Relaxed structures from a DFT study of these cases:
- Si in place of one Zr atom 1.1 Å below the Si-terminated ZrSi2(021) surface; axes c < a < b
- Si in place of one Zr atom 4.3 Å below the Si-terminated ZrSi2(021) surface; axes c < a < b
- Si in place of one Zr atom 4.6 Å below the Si-terminated ZrSi2(021) surface; axes c < a < b

They can include metastable forms, forms that only their symmetry keeps from distorting, and reference structures, such as a clean host or a free molecule. Many lattices were held, and may come from another functional. Learned potentials proposed many of the starting structures, and made any amorphous part.

A slab (33 Si and 15 Zr atoms), relaxed in rev-vdW-DF2 with the first 16 atoms held:
48
Lattice="8.4584 0 0 -1.6152 7.2137 0 0 0 25.7" pbc="T T F"
Si 7.926 1.775 5.5
Si 7.119 5.381 5.5
Si 4.59 1.028 5.852
Si 3.782 4.634 5.852
Zr 1.922 0.43 6.544
Zr 1.115 4.037 6.544
Zr 6.049 3.248 6.8
Zr 5.241 6.855 6.8
Si 3.381 2.651 7.493
Si 2.574 6.258 7.493
Si 0.045 1.904 7.844
Si -0.763 5.511 7.844
Si 6.331 1.417 8.789
Si 5.524 5.024 8.789
Si 2.995 0.67 9.141
Si 2.187 4.277 9.141
Zr 0.324 0.069 9.842
Zr -0.487 3.681 9.844
Zr 4.464 2.89 10.142
Zr 3.654 6.505 10.14
Si 1.788 2.298 10.787
Si 0.991 5.906 10.798
Si 6.905 1.549 11.141
Si 6.086 5.149 11.139
Si 4.766 1.059 12.124
Si 3.927 4.682 12.103
Si 1.401 0.306 12.454
Si 0.596 3.933 12.451
Zr 5.577 6.936 13.126
Zr 6.394 3.313 13.158
Zr 2.895 2.541 13.352
Zr 2.054 6.158 13.435
Si 0.253 1.941 14.133
Si -0.606 5.555 14.093
Si 4.498 4.803 14.44
Si 5.343 1.176 14.51
Si 2.282 4.218 15.361
Si 3.158 0.799 15.456
Si 7.343 3.585 15.832
Si 6.473 7.008 15.777
Zr 4.675 3.001 16.377
Zr 3.867 6.47 16.425
Si 0.563 1.856 16.656
Zr 0.431 5.793 16.674
Si 6.84 1.471 17.398
Si 6.274 5.191 17.4
Si 2.667 1.41 17.713
Si 2.469 4.182 17.677

A slab (33 Si and 15 Zr atoms), relaxed in rev-vdW-DF2 with the first 16 atoms held:
48
Lattice="8.4584 0 0 -1.6152 7.2137 0 0 0 25.7" pbc="T T F"
Si 7.926 1.775 5.5
Si 7.119 5.381 5.5
Si 4.59 1.028 5.852
Si 3.782 4.634 5.852
Zr 1.922 0.43 6.544
Zr 1.115 4.037 6.544
Zr 6.049 3.248 6.8
Zr 5.241 6.855 6.8
Si 3.381 2.651 7.493
Si 2.574 6.258 7.493
Si 0.045 1.904 7.844
Si -0.763 5.511 7.844
Si 6.331 1.417 8.789
Si 5.524 5.024 8.789
Si 2.995 0.67 9.141
Si 2.187 4.277 9.141
Zr 0.326 0.071 9.84
Zr -0.488 3.681 9.844
Zr 4.464 2.894 10.143
Zr 3.655 6.499 10.14
Si 1.791 2.295 10.785
Si 0.99 5.905 10.798
Si 6.904 1.542 11.138
Si 6.094 5.16 11.143
Si 4.759 1.051 12.11
Si 3.949 4.688 12.123
Si 1.411 0.312 12.448
Si 0.586 3.928 12.457
Zr 6.376 3.318 13.135
Zr 5.599 6.95 13.15
Zr 2.9 2.542 13.348
Zr 2.059 6.14 13.432
Si 0.251 1.962 14.14
Si -0.602 5.543 14.093
Si 5.305 1.176 14.468
Si 4.54 4.829 14.494
Si 3.066 0.766 15.374
Si 2.372 4.252 15.405
Si 7.229 3.642 15.799
Si 6.531 7.113 15.828
Zr 4.642 2.917 16.384
Zr 3.884 6.572 16.437
Si 0.552 2.211 16.652
Zr 0.428 5.771 16.677
Si 6.884 1.575 17.398
Si 6.236 5.221 17.413
Si 3.219 0.853 17.683
Si 2.215 3.648 17.681

A slab (33 Si and 15 Zr atoms), relaxed in rev-vdW-DF2 with the first 16 atoms held:
48
Lattice="8.4584 0 0 -1.6152 7.2137 0 0 0 25.7" pbc="T T F"
Si 7.926 1.775 5.5
Si 7.119 5.381 5.5
Si 4.59 1.028 5.852
Si 3.782 4.634 5.852
Zr 1.922 0.43 6.544
Zr 1.115 4.037 6.544
Zr 6.049 3.248 6.8
Zr 5.241 6.855 6.8
Si 3.381 2.651 7.493
Si 2.574 6.258 7.493
Si 0.045 1.904 7.844
Si -0.763 5.511 7.844
Si 6.331 1.417 8.789
Si 5.524 5.024 8.789
Si 2.995 0.67 9.141
Si 2.187 4.277 9.141
Zr 0.325 0.07 9.848
Zr -0.484 3.679 9.848
Zr 4.456 2.89 10.146
Zr 3.65 6.502 10.145
Si 1.798 2.293 10.797
Si 0.998 5.906 10.787
Si 6.883 1.544 11.132
Si 6.073 5.145 11.132
Si 4.749 1.063 12.145
Si 3.915 4.669 12.121
Si 1.416 0.294 12.437
Si 0.588 3.948 12.446
Zr 6.36 3.328 13.127
Zr 5.568 6.922 13.101
Zr 2.864 2.533 13.437
Zr 2.066 6.154 13.459
Si 0.163 1.93 13.865
Si -0.599 5.54 14.133
Si 5.343 1.197 14.519
Si 4.5 4.804 14.454
Si 3.164 0.796 15.508
Si 2.339 4.253 15.479
Si 6.572 7.039 15.74
Si 7.33 3.648 15.803
Si 0.587 2.01 16.225
Zr 3.966 6.496 16.42
Zr 4.669 3.041 16.452
Zr 0.515 5.841 16.681
Si 6.364 5.238 17.392
Si 3.795 0.747 17.828
Si 2.661 4.502 17.801
Si 2.021 2.252 18.129

A slab (33 Si and 15 Zr atoms), relaxed in rev-vdW-DF2 with the first 16 atoms held:
48
Lattice="8.4584 0 0 -1.6152 7.2137 0 0 0 25.7" pbc="T T F"
Si 7.926 1.775 5.5
Si 7.119 5.381 5.5
Si 4.59 1.028 5.852
Si 3.782 4.634 5.852
Zr 1.922 0.43 6.544
Zr 1.115 4.037 6.544
Zr 6.049 3.248 6.8
Zr 5.241 6.855 6.8
Si 3.381 2.651 7.493
Si 2.574 6.258 7.493
Si 0.045 1.904 7.844
Si -0.763 5.511 7.844
Si 6.331 1.417 8.789
Si 5.524 5.024 8.789
Si 2.995 0.67 9.141
Si 2.187 4.277 9.141
Zr 0.334 0.087 9.852
Zr -0.481 3.667 9.86
Zr 4.468 2.897 10.119
Zr 3.651 6.497 10.177
Si 1.841 2.308 10.811
Si 0.996 5.904 10.795
Si 6.825 1.513 11.135
Si 6.029 5.153 11.128
Si 4.613 1.182 12.191
Si 3.886 4.514 12.202
Si 1.377 0.276 12.449
Si 0.571 3.939 12.451
Zr 6.382 3.333 13.09
Zr 5.553 6.913 13.127
Zr 2.08 6.148 13.399
Si 2.264 2.391 13.715
Si -0.607 5.548 14.063
Si -0.011 1.885 14.158
Si 5.401 1.246 14.501
Si 4.644 4.79 14.52
Si 3.261 0.773 15.367
Si 2.488 4.292 15.359
Si 7.429 3.586 15.817
Si 6.633 7.132 15.824
Zr 3.947 6.567 16.457
Zr 1.295 2.182 16.596
Zr 4.762 2.961 16.556
Zr 0.518 5.786 16.601
Si 7.149 1.59 17.284
Si 6.35 5.204 17.333
Si 3.423 0.752 17.716
Si 2.616 4.381 17.714

A slab (33 Si and 15 Zr atoms), relaxed in rev-vdW-DF2 with the first 16 atoms held:
48
Lattice="8.4584 0 0 -1.6152 7.2137 0 0 0 25.7" pbc="T T F"
Si 7.926 1.775 5.5
Si 7.119 5.381 5.5
Si 4.59 1.028 5.852
Si 3.782 4.634 5.852
Zr 1.922 0.43 6.544
Zr 1.115 4.037 6.544
Zr 6.049 3.248 6.8
Zr 5.241 6.855 6.8
Si 3.381 2.651 7.493
Si 2.574 6.258 7.493
Si 0.045 1.904 7.844
Si -0.763 5.511 7.844
Si 6.331 1.417 8.789
Si 5.524 5.024 8.789
Si 2.995 0.67 9.141
Si 2.187 4.277 9.141
Zr 0.321 0.063 9.819
Zr -0.499 3.687 9.838
Zr 4.45 2.892 10.165
Zr 3.657 6.501 10.19
Si 1.747 2.285 10.645
Si 1.006 5.91 10.795
Si 6.893 1.538 11.133
Si 6.065 5.16 11.144
Si 4.78 1.15 12.229
Si 3.98 4.591 12.24
Si 1.403 0.251 12.415
Si 0.611 3.977 12.439
Si 2.609 2.418 12.911
Zr 6.485 3.345 13.12
Zr 5.63 6.959 13.153
Zr 2.101 6.172 13.426
Si -0.564 5.573 14.097
Si 0.294 1.97 14.158
Si 4.679 4.816 14.543
Si 5.476 1.267 14.55
Si 3.259 0.871 15.329
Si 2.498 4.24 15.318
Si 7.496 3.598 15.837
Si 6.702 7.178 15.833
Zr 4.779 2.988 16.533
Zr 3.984 6.582 16.471
Zr 0.578 5.825 16.62
Zr 1.335 2.207 16.735
Si 7.187 1.608 17.29
Si 6.403 5.239 17.322
Si 3.499 0.762 17.701
Si 2.671 4.437 17.694

A slab (33 Si and 15 Zr atoms), relaxed in rev-vdW-DF2 with the first 16 atoms held:
48
Lattice="8.4584 0 0 -1.6152 7.2137 0 0 0 25.7" pbc="T T F"
Si 7.926 1.775 5.5
Si 7.119 5.381 5.5
Si 4.59 1.028 5.852
Si 3.782 4.634 5.852
Zr 1.922 0.43 6.544
Zr 1.115 4.037 6.544
Zr 6.049 3.248 6.8
Zr 5.241 6.855 6.8
Si 3.381 2.651 7.493
Si 2.574 6.258 7.493
Si 0.045 1.904 7.844
Si -0.763 5.511 7.844
Si 6.331 1.417 8.789
Si 5.524 5.024 8.789
Si 2.995 0.67 9.141
Si 2.187 4.277 9.141
Zr 0.284 0.062 9.841
Zr -0.48 3.679 9.813
Zr 4.459 2.891 10.109
Zr 3.645 6.503 10.137
Si 1.787 2.286 10.767
Si 0.975 5.914 10.763
Si 6.875 1.649 11.192
Si 6.108 5.042 11.192
Si 4.759 1.109 12.12
Si 3.953 4.642 12.106
Si 1.373 0.306 12.423
Si 0.524 3.917 12.422
Zr 5.559 6.925 13.101
Zr 2.813 2.539 13.402
Zr 2.05 6.146 13.374
Si 6.737 3.458 13.781
Si 0.232 1.885 14.105
Si -0.578 5.65 14.138
Si 5.387 1.309 14.413
Si 4.562 4.75 14.413
Si 3.24 0.732 15.379
Si 2.389 4.346 15.389
Si 6.625 7.183 15.816
Si 7.454 3.588 16.161
Zr 4.727 2.975 16.441
Zr 3.923 6.576 16.397
Zr 1.326 2.187 16.677
Zr 0.501 5.829 16.709
Si 7.143 1.525 17.4
Si 6.285 5.31 17.401
Si 3.485 0.793 17.716
Si 2.67 4.401 17.715

A slab (33 Si and 15 Zr atoms), relaxed in rev-vdW-DF2 with the first 16 atoms held:
48
Lattice="8.4584 0 0 -1.6152 7.2137 0 0 0 25.7" pbc="T T F"
Si 7.926 1.775 5.5
Si 7.119 5.381 5.5
Si 4.59 1.028 5.852
Si 3.782 4.634 5.852
Zr 1.922 0.43 6.544
Zr 1.115 4.037 6.544
Zr 6.049 3.248 6.8
Zr 5.241 6.855 6.8
Si 3.381 2.651 7.493
Si 2.574 6.258 7.493
Si 0.045 1.904 7.844
Si -0.763 5.511 7.844
Si 6.331 1.417 8.789
Si 5.524 5.024 8.789
Si 2.995 0.67 9.141
Si 2.187 4.277 9.141
Zr 0.278 0.064 9.833
Zr -0.485 3.678 9.799
Zr 4.468 2.892 10.118
Zr 3.643 6.501 10.144
Si 1.789 2.293 10.766
Si 0.974 5.904 10.756
Si 6.89 1.663 11.206
Si 6.137 5.04 11.203
Si 4.773 1.117 12.14
Si 3.996 4.636 12.145
Si 1.379 0.301 12.38
Si 0.496 3.906 12.389
Zr 5.517 6.918 13.066
Zr 2.818 2.532 13.39
Zr 2.027 6.129 13.359
Si 0.137 1.925 13.989
Si -0.672 5.542 14.003
Si 5.37 1.318 14.442
Si 4.628 4.707 14.45
Si 7.195 3.502 15.209
Si 3.157 0.707 15.357
Si 2.371 4.313 15.375
Si 6.631 7.164 15.624
Zr 3.793 6.544 16.397
Zr 4.694 2.927 16.489
Zr 1.182 2.203 16.597
Zr 0.373 5.714 16.588
Si 7.039 1.229 17.399
Si 6.091 5.567 17.456
Si 7.332 3.556 17.621
Si 3.302 0.731 17.696
Si 2.625 4.374 17.722
